Relaxed crystal structures

Zr3Si2 (P4/mbm), relaxed in LDA:
{"group": "P4/mbm", "cell": {"a": 7.017, "c": 3.617}, "sites": [["Zr", "2a", 0, 0, 0], ["Zr", "4h", 0.1749, 0.6749, 0.5], ["Si", "4g", 0.3777, 0.8777, 0]]}
